Relaxed structures: P42/mnm MoO2(100) on I41/amd Mg2NF(101)

5 cells of MoO2(100) on 3 of Mg2NF(101), with [011] along [11-1]; the film is strained by +3.8% and −2.2% in the plane and −1.1% along its normal. The learned potential PET-MAD placed the film on the substrate, for up to three pairs of terminations. DFT then relaxed up to 6 Å on each side of the interface, with the rest of the substrate held and the rest of the film rigid, and the same atoms of each slab alone.

The interface (30 F, 60 Mg, 25 Mo, 30 N and 50 O atoms), relaxed in r2SCAN+rVV10:
195
Lattice="-2.0781 5.4084 0 -10.3903 -5.4084 0 0 0 46.08" pbc="T T F"
F -10.395 0.215 6.964
F -6.239 0.215 6.964
F -2.083 0.215 6.964
Mg -8.317 -0.011 7.245
Mg -4.161 -0.011 7.245
Mg -2.083 5.397 7.245
N -8.316 -1.835 8.021
N -4.16 -1.835 8.021
N -2.082 3.573 8.021
Mg -10.394 -2.114 8.101
Mg -6.238 -2.114 8.101
Mg -4.16 3.295 8.101
Mg -8.315 -3.795 8.648
Mg -6.237 1.613 8.648
Mg -2.081 1.613 8.648
N -10.394 -4.143 8.868
N -8.316 1.265 8.868
N -4.16 1.265 8.868
Mg -8.314 -0.699 9.795
Mg -4.158 -0.698 9.795
Mg -2.08 4.71 9.795
F -10.393 -1.059 9.94
F -6.236 -1.059 9.94
F -2.08 -1.059 9.94
F -8.313 -3.314 10.834
F -6.235 2.095 10.834
F -2.079 2.095 10.834
Mg -10.392 -3.625 10.957
Mg -8.314 1.783 10.957
Mg -4.157 1.783 10.957
N -8.313 -0.177 11.814
N -4.157 -0.177 11.814
N -2.079 5.231 11.814
Mg -10.391 -0.516 11.956
Mg -6.235 -0.516 11.956
Mg -2.079 -0.516 11.956
Mg -8.312 -2.145 12.62
Mg -4.156 -2.145 12.62
Mg -2.078 3.263 12.62
N -10.39 -2.486 12.761
N -6.234 -2.486 12.761
N -4.156 2.923 12.761
Mg -10.39 -4.45 13.579
Mg -8.312 0.958 13.579
Mg -4.156 0.958 13.579
F -10.39 0.618 13.721
F -6.234 0.618 13.721
F -2.078 0.618 13.721
F -8.312 -1.687 14.68
F -4.156 -1.687 14.68
F -2.078 3.721 14.68
Mg -10.39 -2.028 14.822
Mg -6.234 -2.028 14.822
Mg -4.156 3.381 14.822
N -10.39 -3.992 15.639
N -8.312 1.416 15.639
N -4.156 1.416 15.639
Mg -10.39 1.076 15.781
Mg -6.234 1.076 15.781
Mg -2.078 1.076 15.781
Mg -8.312 -0.548 16.457
Mg -4.156 -0.548 16.457
Mg -2.078 4.86 16.457
N -10.39 -0.889 16.598
N -6.234 -0.889 16.598
N -2.078 -0.889 16.598
Mg -10.39 -2.853 17.416
Mg -6.234 -2.853 17.416
Mg -4.156 2.555 17.416
F -8.312 -3.194 17.558
F -6.234 2.215 17.558
F -2.078 2.215 17.558
F -8.312 -0.09 18.517
F -4.156 -0.09 18.517
F -2.078 5.318 18.517
Mg -10.39 -0.431 18.659
Mg -6.234 -0.431 18.659
Mg -2.078 -0.431 18.659
N -10.39 -2.395 19.476
N -6.234 -2.395 19.476
N -4.156 3.013 19.476
Mg -8.312 -2.736 19.618
Mg -6.234 2.673 19.618
Mg -2.078 2.673 19.618
Mg -10.382 -4.381 20.297
Mg -8.306 1.041 20.297
Mg -4.17 1.044 20.292
N -10.377 0.708 20.43
N -2.089 0.703 20.421
N -6.238 0.692 20.451
Mg -6.248 -1.29 21.326
Mg -10.379 -1.25 21.296
F -2.071 3.919 21.348
Mg -4.153 4.129 21.289
F -8.312 -1.604 21.416
F -4.165 -1.623 21.445
F -10.373 -3.829 22.291
F -8.297 1.614 22.308
F -4.197 1.665 22.262
Mg -8.267 -4.124 22.448
Mg -2.077 1.243 22.406
Mg -6.277 1.241 22.501
N -10.383 -0.701 23.38
N -6.237 -0.738 23.424
N -2.079 -0.722 23.355
Mg -4.164 -1.09 23.556
Mg -8.297 -1.045 23.648
Mg -2.088 4.396 23.562
N -2.072 2.418 24.08
Mg -4.144 2.602 24.127
N -8.326 -3.028 24.212
Mg -10.404 -2.763 24.16
N -6.23 2.369 24.307
Mg -6.245 -2.796 24.487
F -4.124 0.506 24.821
Mg -10.458 0.547 25.05
Mg -2.108 0.635 25.008
F -10.472 -4.94 25.136
F -8.229 0.346 25.227
Mg -6.137 0.494 25.169
O -6.434 -2.755 26.803
O -11.645 -1.765 26.92
O -2.8 1.274 26.858
O -5.281 -0.214 27.047
O -10.322 0.528 26.993
Mo -5.469 -1.833 28.182
Mo -3.811 0.43 28.244
Mo -9.115 1.436 28.238
Mo -2 2.446 28.258
Mo -10.86 -0.744 28.355
O -3.687 -1.388 28.989
O -9.057 -0.421 29.042
O -7.327 1.698 28.973
O -2.022 0.668 29.15
O -10.702 -2.555 29.154
O -3.111 3.406 29.404
O -8.053 -3.096 29.48
O -6.404 -0.986 29.51
O -11.899 0.226 29.536
O -4.779 1.338 29.539
Mo -8.112 -1.33 30.64
Mo -1.122 -0.351 30.626
Mo -6.473 0.77 30.615
Mo -4.722 3.124 30.605
Mo -9.688 -3.392 30.673
O -8.134 0.469 31.628
O -1.004 1.506 31.621
O -6.442 2.611 31.568
O -9.775 -1.681 31.682
O -2.753 -0.6 31.68
O -8.724 -4.397 31.972
O -7.07 -2.24 31.989
O -5.421 -0.085 31.961
O -3.736 2.125 31.965
O -2.078 4.222 31.957
Mo -5.406 -1.835 33.036
Mo -10.809 -0.753 33.036
Mo -3.744 0.329 33.036
Mo -9.147 1.41 33.036
Mo -2.081 2.492 33.036
O -10.818 -2.495 34.123
O -3.752 -1.413 34.123
O -9.155 -0.331 34.123
O -2.09 0.75 34.123
O -7.493 1.832 34.123
O -8.098 -3.025 34.421
O -6.435 -0.862 34.421
O -11.838 0.22 34.421
O -4.773 1.302 34.421
O -3.111 3.465 34.421
Mo -9.773 -3.433 35.423
Mo -8.111 -1.27 35.423
Mo -1.045 -0.188 35.423
Mo -6.448 0.893 35.423
Mo -4.786 3.057 35.423
O -9.753 -1.696 36.594
O -2.687 -0.614 36.594
O -8.09 0.467 36.594
O -1.025 1.549 36.594
O -6.428 2.631 36.594
O -8.788 -4.365 36.952
O -7.125 -2.202 36.952
O -5.463 -0.039 36.952
O -3.8 2.125 36.952
O -2.138 4.288 36.952
Mo -5.392 -1.846 37.816
Mo -10.795 -0.764 37.816
Mo -3.729 0.318 37.816
Mo -9.132 1.399 37.816
Mo -2.067 2.481 37.816
O -6.085 -3.025 39.144
O -11.488 -1.943 39.144
O -4.422 -0.862 39.144
O -9.825 0.22 39.144
O -2.76 1.302 39.144

The strained slab of P42/mnm MoO2(100) alone (25 Mo and 50 O atoms), relaxed in r2SCAN+rVV10:
75
Lattice="-2.0781 5.4084 0 -10.3903 -5.4084 0 0 0 25.6" pbc="T T F"
O -4.66 -0.619 6.678
O -10.06 0.492 6.661
O -3.043 1.674 6.729
O -1.625 3.938 6.834
O -6.88 -2.308 7.069
Mo -9.193 1.452 8.008
Mo -5.415 -1.572 8.051
Mo -10.774 -0.639 8.061
Mo -3.66 0.4 8.061
Mo -2.156 2.601 8.124
O -10.723 -2.489 8.83
O -7.397 1.934 8.751
O -3.627 -1.412 8.901
O -8.994 -0.393 8.852
O -1.923 0.771 8.877
O -8.054 -3.092 9.345
O -11.789 0.228 9.296
O -4.737 1.331 9.261
O -6.421 -0.735 9.377
O -3.13 3.556 9.358
Mo -8.128 -1.321 10.426
Mo -6.379 1.072 10.419
Mo -4.855 2.991 10.441
Mo -9.772 -3.375 10.458
Mo -0.966 -0.043 10.466
O -9.797 -1.602 11.445
O -2.68 -0.541 11.406
O -8.099 0.547 11.371
O -1.054 1.679 11.469
O -6.497 2.761 11.472
O -8.738 -4.294 11.808
O -7.079 -2.153 11.783
O -5.405 0.071 11.776
O -3.75 2.171 11.783
O -2.083 4.374 11.783
Mo -5.406 -1.732 12.846
Mo -10.809 -0.65 12.846
Mo -3.743 0.432 12.846
Mo -9.146 1.513 12.846
Mo -2.081 2.595 12.846
O -10.817 -2.391 13.933
O -3.752 -1.31 13.933
O -9.155 -0.228 13.933
O -2.089 0.854 13.933
O -7.492 1.935 13.933
O -8.098 -2.922 14.231
O -6.435 -0.759 14.231
O -11.838 0.323 14.231
O -4.773 1.405 14.231
O -3.11 3.568 14.231
Mo -9.773 -3.33 15.233
Mo -8.111 -1.167 15.233
Mo -1.045 -0.085 15.233
Mo -6.448 0.996 15.233
Mo -4.786 3.16 15.233
O -9.752 -1.593 16.404
O -2.687 -0.511 16.404
O -8.09 0.571 16.404
O -1.025 1.652 16.404
O -6.428 2.734 16.404
O -8.787 -4.262 16.763
O -7.125 -2.099 16.763
O -5.463 0.065 16.763
O -3.8 2.228 16.763
O -2.138 4.391 16.763
Mo -5.391 -1.742 17.626
Mo -10.794 -0.661 17.626
Mo -3.729 0.421 17.626
Mo -9.132 1.502 17.626
Mo -2.066 2.584 17.626
O -6.085 -2.922 18.955
O -11.488 -1.84 18.955
O -4.422 -0.758 18.955
O -9.825 0.323 18.955
O -2.76 1.405 18.955
